Relaxed structures from a DFT study of an adlayer of tmeda on Al/Co-terminated CoAl(110)

They can include metastable forms and reference structures, such as a clean host or a free molecule. Learned potentials proposed many of the starting structures, and made any amorphous part.

A slab (Al56C24Co56H64N8), relaxed in rev-vdW-DF2 with the first 56 atoms held:
208
Lattice="13.9062 0 0 -4.6354 11.472 0 0 0 25" pbc="T T F"
Al 0 0 6
Al 6.953 0 6
Co 4.635 0.819 6
Co 11.589 0.819 6
Al 2.318 1.639 6
Al 9.271 1.639 6
Co 0 2.458 6
Co 6.953 2.458 6
Al 4.635 3.278 6
Al 11.589 3.278 6
Co 2.318 4.097 6
Co 9.271 4.097 6
Al 0 4.917 6
Al 6.953 4.917 6
Co -2.318 5.736 6
Co 4.635 5.736 6
Al 2.318 6.555 6
Al 9.271 6.555 6
Co 0 7.375 6
Co 6.953 7.375 6
Al -2.318 8.194 6
Al 4.635 8.194 6
Co 2.318 9.014 6
Co 9.271 9.014 6
Al 0 9.833 6
Al 6.953 9.833 6
Co -2.318 10.653 6
Co 4.635 10.653 6
Al 3.477 0 8.007
Al 10.43 0 8.007
Co 1.159 0.819 8.007
Co 8.112 0.819 8.007
Al 5.794 1.639 8.007
Al 12.747 1.639 8.007
Co 3.477 2.458 8.007
Co 10.43 2.458 8.007
Al 1.159 3.278 8.007
Al 8.112 3.278 8.007
Co -1.159 4.097 8.007
Co 5.794 4.097 8.007
Al 3.477 4.917 8.007
Al 10.43 4.917 8.007
Co 1.159 5.736 8.007
Co 8.112 5.736 8.007
Al -1.159 6.555 8.007
Al 5.794 6.555 8.007
Co 3.477 7.375 8.007
Co 10.43 7.375 8.007
Al 1.159 8.194 8.007
Al 8.112 8.194 8.007
Co -1.159 9.014 8.007
Co 5.794 9.014 8.007
Al -3.477 9.833 8.007
Al 3.477 9.833 8.007
Co 1.159 10.653 8.007
Co 8.112 10.653 8.007
Al 0.005 0.001 10.011
Al 6.952 0.001 10.012
Co 4.624 0.83 10.01
Co 11.594 0.816 9.976
Al 9.27 1.645 10.007
Co 0.008 2.45 9.98
Co 6.951 2.462 9.986
Al 11.586 3.279 10
Co 2.326 4.078 9.987
Co 9.266 4.094 9.985
Al -0.006 4.919 10.008
Al 6.955 4.916 10.001
Co -2.306 5.744 10.01
Co 4.633 5.743 9.977
Al 2.313 6.565 10.006
Al 9.278 6.552 10.008
Co -0.012 7.365 10.005
Co 6.942 7.391 9.995
Al -2.315 8.19 10.019
Co 2.325 9.014 9.993
Co 9.271 9.019 9.976
Al -0.004 9.824 10.015
Co 4.645 10.64 9.999
Co -2.322 10.656 9.988
Al 2.329 1.641 10.068
Al 4.625 3.267 10.057
Al 4.646 8.207 10.064
Al 6.945 9.828 10.054
Co 8.122 0.825 11.935
Co 10.43 2.471 11.931
Co -1.171 4.1 11.914
Co 5.823 4.12 11.935
Co 1.146 5.734 11.916
Co 8.1 5.732 11.925
Co 10.45 7.36 11.942
Co -1.165 8.98 11.95
Co 1.15 10.656 11.94
Co 8.142 10.667 11.94
Al 10.428 0.04 12.035
Co 1.135 0.801 11.972
Al 1.136 3.285 12.048
Al 3.464 4.936 12.009
Co 3.452 7.38 11.969
Al 8.152 8.183 12.031
Al 5.828 1.638 12.064
Al 12.735 1.656 12.086
Al 8.119 3.28 12.129
Al 10.414 4.917 12.081
Al 5.795 6.552 12.053
Al 1.13 8.2 12.083
Al -3.466 9.809 12.104
Al 3.459 9.858 12.073
Al -1.163 11.433 12.077
Co 3.486 2.461 12.195
Co 5.818 9.032 12.192
Al -1.173 6.533 12.458
H 1.163 0.846 14.213
H 3.323 7.767 14.176
H 7.637 10.471 14.347
H 5.007 4.183 14.402
H 1.02 5.827 14.425
N 3.58 2.612 14.501
H 10.158 7.173 14.496
N 6.014 9.093 14.474
H -0.645 4.192 14.586
H 3.305 4.721 14.612
H 6.032 11.216 14.634
H 4.41 0.643 14.73
N -1.036 6.247 14.725
H 6.524 7.02 14.687
H 7.898 8.135 14.655
H 5.587 1.981 14.778
H 1.571 3.165 14.766
H 11.547 4.571 14.771
H 4.124 9.932 14.835
H 9.593 3.299 14.854
C 4.049 3.961 14.899
H 0.641 7.517 14.853
C 6.677 10.359 14.878
C 6.869 8.008 15.015
H 13.016 1.62 15.133
C 4.574 1.671 15.077
C -1.354 4.859 15.099
H 7.894 4.91 15.09
C 0.383 6.472 15.057
H 4.55 6.904 15.124
C 3.898 7.789 15.138
H -1.621 8.218 15.087
C 1.661 1.033 15.195
C 2.274 2.435 15.204
C 4.718 9.079 15.208
H 9.779 9.441 15.242
H 2.442 0.261 15.294
C 10.561 6.962 15.509
C -1.837 7.221 15.51
H 1.787 9.234 15.563
H 9.51 1.736 15.666
H 10.346 5.904 15.719
C 9.32 2.809 15.802
H 4.179 4 16.001
H 6.862 10.353 15.973
N 7.916 3.061 16.092
C 7.646 4.492 16.08
H 0.572 6.252 16.125
H 6.89 8.052 16.122
C -0.518 1.606 16.171
H 4.513 1.707 16.183
H -1.265 4.728 16.196
N 0.686 0.8 16.254
H 2.438 2.734 16.261
H 6.577 4.671 16.274
N 2.969 7.631 16.252
C 9.945 9.18 16.298
H 4.948 9.282 16.276
H 7.221 0.54 16.419
H -0.368 2.656 16.503
N 9.819 7.748 16.488
C 2.152 8.81 16.513
H 9.992 3.192 16.611
H -1.461 7.204 16.555
H -2.964 9.579 16.59
H 12.605 1.169 16.814
H 8.23 5.043 16.854
H 9.193 9.707 16.904
H 1.275 8.523 17.12
H 2.687 9.604 17.072
H 4.136 6.197 17.247
H 8.711 0.659 17.375
C 7.642 0.932 17.362
C 7.499 2.463 17.355
H 6.442 2.733 17.519
C 3.587 7.125 17.465
H 0.585 11.308 17.46
H 2.149 0.165 17.618
C 1.239 0.783 17.594
C 10.042 7.359 17.868
H 4.293 7.842 17.944
H 1.497 1.792 17.99
H 9.929 6.27 17.975
H 8.078 2.901 18.207
H 2.802 6.896 18.204
H 0.505 0.341 18.288
H -2.861 7.642 18.263
C 5.56 0.213 18.438
N 7.009 0.231 18.477
H 9.291 7.848 18.509
H 5.084 1.207 18.609
H 0.549 11.004 19.217
C 7.529 0.596 19.782
H 8.629 0.558 19.765
H 7.227 1.611 20.122
H 2.536 11.346 20.533
